Relaxed crystal structures

TlNi2S2 (I4/mmm), relaxed in r2SCAN+rVV10:
{"group": "I4/mmm", "cell": {"a": 3.751, "c": 12.684}, "sites": [["Tl", "2a", 0, 0, 0], ["Ni", "4d", 0, 0.5, 0.25], ["S", "4e", 0, 0, 0.3453]]}

Ni2TlP2 (I4/mmm), relaxed in r2SCAN+rVV10:
{"group": "I4/mmm", "cell": {"a": 3.821, "c": 12.186}, "sites": [["Tl", "2a", 0, 0, 0], ["Ni", "4d", 0, 0.5, 0.25], ["P", "4e", 0, 0, 0.3401]]}

Ni2TlGe2 (I4/mmm), relaxed in r2SCAN+rVV10:
{"group": "I4/mmm", "cell": {"a": 3.562, "c": 14.585}, "sites": [["Tl", "2a", 0, 0, 0], ["Ni", "4d", 0, 0.5, 0.25], ["Ge", "4e", 0, 0, 0.3543]]}

KNi2Ge2 (I4/mmm), no spin, relaxed in r2SCAN+rVV10:
{"group": "I4/mmm", "cell": {"a": 3.876, "c": 13.076}, "sites": [["K", "2a", 0, 0, 0], ["Ni", "4d", 0, 0.5, 0.25], ["Ge", "4e", 0, 0, 0.3467]]}

Ni2TlAs2 (I4/mmm), relaxed in r2SCAN+rVV10:
{"group": "I4/mmm", "cell": {"a": 3.949, "c": 12.304}, "sites": [["Tl", "2a", 0, 0, 0], ["Ni", "4d", 0, 0.5, 0.25], ["As", "4e", 0, 0, 0.3472]]}

TlFe2Se2 (C2/m), relaxed in r2SCAN+rVV10:
{"group": "C2/m", "cell": {"a": 14.843, "b": 3.694, "c": 3.918, "beta": 102.16}, "sites": [["Tl", "2a", 0, 0, 0], ["Fe", "4i", 0.258, 0, 0.7957], ["Se", "4i", 0.3591, 0, 0.3768]]}

TlZr2N2 (I4/mmm), relaxed in r2SCAN+rVV10:
{"group": "I4/mmm", "cell": {"a": 3.919, "c": 10.759}, "sites": [["Tl", "2a", 0, 0, 0], ["N", "4d", 0, 0.5, 0.25], ["Zr", "4e", 0, 0, 0.3322]]}

Os2TlP2 (I4/mmm), relaxed in r2SCAN+rVV10:
{"group": "I4/mmm", "cell": {"a": 3.945, "c": 13.043}, "sites": [["Tl", "2a", 0, 0, 0], ["Os", "4d", 0, 0.5, 0.25], ["P", "4e", 0, 0, 0.3442]]}
